Relaxed structures from a DFT study of C on Al's site next to F on O's site in Al2O3 (R-3c)

They can include metastable forms, forms that only their symmetry keeps from distorting, and reference structures, such as a clean host or a free molecule. Many lattices were held, and may come from another functional. Learned potentials proposed many of the starting structures, and made any amorphous part.

A supercell with the defect (31 Al, 1 C, 1 F and 47 O atoms, charge +2), relaxed in r2SCAN:
80
Lattice="4.7596 8.2438 0 9.5191 0 0 4.7596 -2.7479 -8.6642" pbc="T T T"
Al 9.529 -0.026 -8.422
Al 14.241 0.048 -8.424
Al 16.704 4.127 -8.425
O 5.715 -1.368 -7.587
O 10.431 -1.403 -7.571
O 7.863 -0.18 -7.552
O 12.605 -0.082 -7.575
O 10.245 1.513 -7.583
O 14.942 1.55 -7.574
O 8.146 2.772 -7.578
O 15.001 3.995 -7.583
O 10.608 4.131 -7.586
C 11.907 4.131 -7.592
O 12.545 5.267 -7.585
O 17.422 5.617 -7.576
O 12.56 3.013 -7.55
Al 7.135 1.392 -6.756
Al 11.836 1.341 -6.68
Al 14.351 5.456 -6.682
Al 9.522 5.574 -6.69
Al 11.902 -1.373 -6.252
Al 9.476 2.664 -6.188
Al 14.367 2.754 -6.185
Al 7.095 -1.289 -6.142
O 13.329 1.416 -5.453
O 8.847 4.232 -5.473
O 4.038 -1.469 -5.422
O 8.775 -1.525 -5.448
O 11.157 0.108 -5.414
O 6.363 0.17 -5.416
O 8.577 1.315 -5.415
O 6.474 2.646 -5.423
O 11.138 2.638 -5.399
O 13.561 4.212 -5.407
O 11.003 5.516 -5.406
O 15.752 5.492 -5.407
Al 4.718 0.022 -4.553
Al 9.522 -0.036 -4.576
Al 7.181 4.13 -4.569
Al 11.908 4.116 -4.526
Al 7.126 1.375 -4.075
Al 11.871 1.368 -4.053
Al 9.542 5.51 -4.072
Al 14.306 5.481 -4.043
O 8.043 -0.023 -3.265
O 7.879 2.85 -3.25
O 5.683 4.075 -3.285
O 7.893 5.346 -3.301
O 10.273 7 -3.29
O 3.272 0 -3.25
O 5.464 1.267 -3.246
O 10.218 1.27 -3.244
O 12.611 2.85 -3.233
O 10.448 4.137 -3.236
O 12.648 5.379 -3.232
O 15.018 7.003 -3.239
Al 4.751 2.743 -2.41
Al 9.512 2.767 -2.403
Al 7.2 6.768 -2.36
Al 11.881 6.861 -2.41
Al 9.436 0.018 -1.991
Al 4.761 -0.002 -1.929
Al 7.121 4.096 -1.934
Al 11.903 4.126 -1.92
F 1.589 0.039 -1.151
O 6.364 5.562 -1.225
O 8.652 6.863 -1.21
O 6.436 -0.122 -1.085
O 8.791 1.501 -1.079
O 6.195 2.72 -1.078
O 10.953 2.785 -1.067
O 4.018 3.963 -1.072
O 11.218 5.619 -1.077
O 3.985 1.437 -1.028
O 8.765 4.049 -1.048
O 13.427 6.889 -1.038
Al 4.831 5.437 -0.345
Al 9.536 5.591 -0.342
Al 7.139 1.366 -0.248
Al 2.341 1.462 -0.237

A supercell with the defect (31 Al, 1 C, 1 F and 47 O atoms, charge +2), relaxed in HSE06:
80
Lattice="4.7596 8.2438 0 9.5191 0 0 4.7596 -2.7479 -8.6642" pbc="T T T"
Al 9.53 -0.027 -8.421
Al 14.24 0.049 -8.423
Al 16.705 4.127 -8.424
O 5.716 -1.366 -7.586
O 10.43 -1.405 -7.571
O 7.863 -0.179 -7.553
O 12.604 -0.081 -7.575
O 10.245 1.513 -7.584
O 14.942 1.551 -7.575
O 8.146 2.771 -7.58
O 15.001 3.995 -7.583
O 10.615 4.131 -7.582
C 11.907 4.131 -7.586
O 12.541 5.261 -7.581
O 17.424 5.618 -7.577
O 12.556 3.019 -7.546
Al 7.134 1.392 -6.757
Al 11.835 1.341 -6.68
Al 14.351 5.455 -6.681
Al 9.523 5.575 -6.69
Al 11.903 -1.373 -6.252
Al 9.475 2.664 -6.187
Al 14.367 2.753 -6.184
Al 7.095 -1.287 -6.139
O 13.328 1.416 -5.453
O 8.848 4.233 -5.474
O 4.038 -1.469 -5.422
O 8.775 -1.526 -5.448
O 11.157 0.107 -5.415
O 6.363 0.171 -5.416
O 8.576 1.315 -5.415
O 6.475 2.646 -5.423
O 11.137 2.637 -5.397
O 13.563 4.211 -5.406
O 11.003 5.517 -5.405
O 15.752 5.492 -5.408
Al 4.717 0.022 -4.554
Al 9.522 -0.037 -4.578
Al 7.182 4.13 -4.571
Al 11.909 4.116 -4.527
Al 7.126 1.375 -4.074
Al 11.87 1.367 -4.051
Al 9.544 5.51 -4.071
Al 14.307 5.481 -4.04
O 3.273 -0.001 -3.251
O 8.042 -0.023 -3.265
O 7.878 2.85 -3.25
O 5.683 4.074 -3.285
O 7.894 5.345 -3.304
O 10.273 7 -3.291
O 5.464 1.266 -3.245
O 10.217 1.269 -3.245
O 12.61 2.85 -3.233
O 10.448 4.136 -3.236
O 12.648 5.378 -3.232
O 15.017 7.003 -3.24
Al 4.75 2.743 -2.411
Al 9.512 2.767 -2.405
Al 7.201 6.765 -2.364
Al 11.88 6.86 -2.412
Al 9.434 0.019 -1.992
Al 4.761 -0.002 -1.928
Al 7.121 4.094 -1.933
Al 11.903 4.126 -1.919
F 1.588 0.043 -1.151
O 6.365 5.56 -1.229
O 8.653 6.862 -1.214
O 6.437 -0.123 -1.085
O 8.791 1.502 -1.079
O 6.194 2.718 -1.078
O 10.952 2.787 -1.067
O 4.018 3.962 -1.074
O 11.219 5.619 -1.078
O 3.984 1.438 -1.027
O 8.765 4.05 -1.048
O 13.428 6.888 -1.039
Al 4.832 5.436 -0.35
Al 9.537 5.592 -0.346
Al 7.14 1.365 -0.249
Al 2.34 1.467 -0.237

A supercell with the defect (31 Al, 1 C, 1 F and 47 O atoms, charge +2), relaxed in PBEsol:
80
Lattice="4.7596 8.2438 0 9.5191 0 0 4.7596 -2.7479 -8.6642" pbc="T T T"
Al 9.53 -0.023 -8.419
Al 14.244 0.044 -8.422
Al 16.7 4.127 -8.422
O 5.716 -1.369 -7.588
O 10.432 -1.402 -7.571
O 7.865 -0.182 -7.551
O 12.605 -0.085 -7.575
O 10.246 1.514 -7.583
O 14.94 1.553 -7.578
O 8.149 2.773 -7.581
O 12.565 3.011 -7.551
O 15 3.995 -7.582
O 10.604 4.126 -7.588
C 11.907 4.13 -7.594
O 12.543 5.272 -7.59
O 17.421 5.618 -7.576
Al 7.134 1.392 -6.763
Al 11.84 1.343 -6.685
Al 14.347 5.459 -6.685
Al 9.522 5.57 -6.694
Al 11.903 -1.373 -6.249
Al 9.478 2.665 -6.187
Al 14.365 2.756 -6.185
Al 7.095 -1.289 -6.141
O 13.328 1.417 -5.453
O 8.848 4.234 -5.472
O 4.039 -1.471 -5.42
O 8.776 -1.527 -5.448
O 11.159 0.109 -5.414
O 6.36 0.174 -5.42
O 8.574 1.313 -5.417
O 6.477 2.646 -5.426
O 11.141 2.639 -5.4
O 13.559 4.214 -5.409
O 11.003 5.513 -5.408
O 15.75 5.493 -5.405
Al 4.717 0.023 -4.556
Al 9.521 -0.035 -4.58
Al 7.181 4.13 -4.572
Al 11.908 4.117 -4.529
Al 7.126 1.376 -4.076
Al 11.87 1.368 -4.052
Al 9.541 5.511 -4.07
Al 14.307 5.482 -4.04
O 8.042 -0.025 -3.269
O 7.878 2.852 -3.252
O 5.684 4.073 -3.286
O 7.89 5.346 -3.298
O 10.273 7.002 -3.29
O 3.273 -0.001 -3.249
O 5.464 1.266 -3.247
O 10.216 1.27 -3.246
O 12.609 2.851 -3.232
O 10.449 4.137 -3.235
O 12.648 5.377 -3.231
O 15.019 7.006 -3.238
Al 4.75 2.742 -2.41
Al 9.512 2.768 -2.405
Al 7.197 6.773 -2.36
Al 11.883 6.859 -2.41
Al 9.435 0.019 -1.991
Al 4.763 -0.004 -1.927
Al 7.121 4.098 -1.932
Al 11.903 4.125 -1.916
O 6.367 5.567 -1.219
O 8.645 6.867 -1.202
O 6.437 -0.123 -1.085
F 1.593 0.028 -1.149
O 8.794 1.501 -1.078
O 6.195 2.72 -1.079
O 10.952 2.782 -1.066
O 4.018 3.962 -1.07
O 11.218 5.618 -1.075
O 3.989 1.438 -1.028
O 8.765 4.046 -1.048
O 13.424 6.89 -1.038
Al 4.83 5.44 -0.343
Al 9.532 5.589 -0.34
Al 7.14 1.367 -0.25
Al 2.345 1.456 -0.236

A supercell with the defect (31 Al, 1 C, 1 F and 47 O atoms, charge +2), relaxed in RPBE:
80
Lattice="4.7596 8.2438 0 9.5191 0 0 4.7596 -2.7479 -8.6642" pbc="T T T"
Al 9.531 -0.023 -8.419
Al 14.245 0.044 -8.421
Al 16.699 4.127 -8.422
O 5.712 -1.368 -7.587
O 10.428 -1.403 -7.571
O 7.867 -0.178 -7.551
O 12.607 -0.08 -7.575
O 10.248 1.511 -7.583
O 14.943 1.549 -7.577
O 8.145 2.772 -7.581
O 12.565 3.007 -7.56
O 15.002 3.999 -7.583
O 10.6 4.128 -7.597
C 11.906 4.131 -7.6
O 12.546 5.274 -7.596
O 17.423 5.614 -7.576
Al 7.134 1.392 -6.764
Al 11.841 1.342 -6.684
Al 14.347 5.459 -6.684
Al 9.521 5.57 -6.693
Al 11.903 -1.373 -6.25
Al 9.478 2.664 -6.187
Al 14.367 2.756 -6.185
Al 7.094 -1.288 -6.14
O 13.331 1.417 -5.453
O 8.847 4.23 -5.472
O 4.037 -1.467 -5.42
O 8.774 -1.525 -5.448
O 11.157 0.106 -5.414
O 6.356 0.172 -5.42
O 8.578 1.312 -5.417
O 11.138 2.642 -5.4
O 6.476 2.65 -5.425
O 13.558 4.21 -5.408
O 11.007 5.513 -5.408
O 15.754 5.493 -5.405
Al 4.716 0.024 -4.555
Al 9.521 -0.037 -4.579
Al 7.182 4.13 -4.571
Al 11.909 4.117 -4.529
Al 7.126 1.376 -4.075
Al 11.87 1.368 -4.052
Al 9.542 5.511 -4.069
Al 14.308 5.482 -4.039
O 8.038 -0.026 -3.269
O 7.881 2.848 -3.251
O 5.68 4.073 -3.285
O 7.893 5.35 -3.299
O 10.275 6.999 -3.289
O 3.268 -0.002 -3.249
O 5.465 1.27 -3.246
O 10.218 1.273 -3.245
O 12.611 2.847 -3.231
O 10.445 4.137 -3.234
O 12.651 5.381 -3.23
O 15.022 7.002 -3.239
Al 4.75 2.742 -2.408
Al 9.512 2.768 -2.403
Al 7.198 6.773 -2.358
Al 11.882 6.859 -2.409
Al 9.434 0.018 -1.992
Al 4.763 -0.004 -1.926
Al 7.121 4.098 -1.931
Al 11.903 4.125 -1.916
O 6.368 5.565 -1.216
O 8.646 6.868 -1.2
O 6.435 -0.12 -1.084
F 1.593 0.027 -1.146
O 8.792 1.497 -1.078
O 6.199 2.72 -1.078
O 10.957 2.782 -1.065
O 4.016 3.965 -1.069
O 11.216 5.615 -1.073
O 3.987 1.434 -1.027
O 8.762 4.05 -1.046
O 13.429 6.89 -1.037
Al 4.831 5.441 -0.342
Al 9.53 5.59 -0.339
Al 7.141 1.366 -0.249
Al 2.346 1.457 -0.234
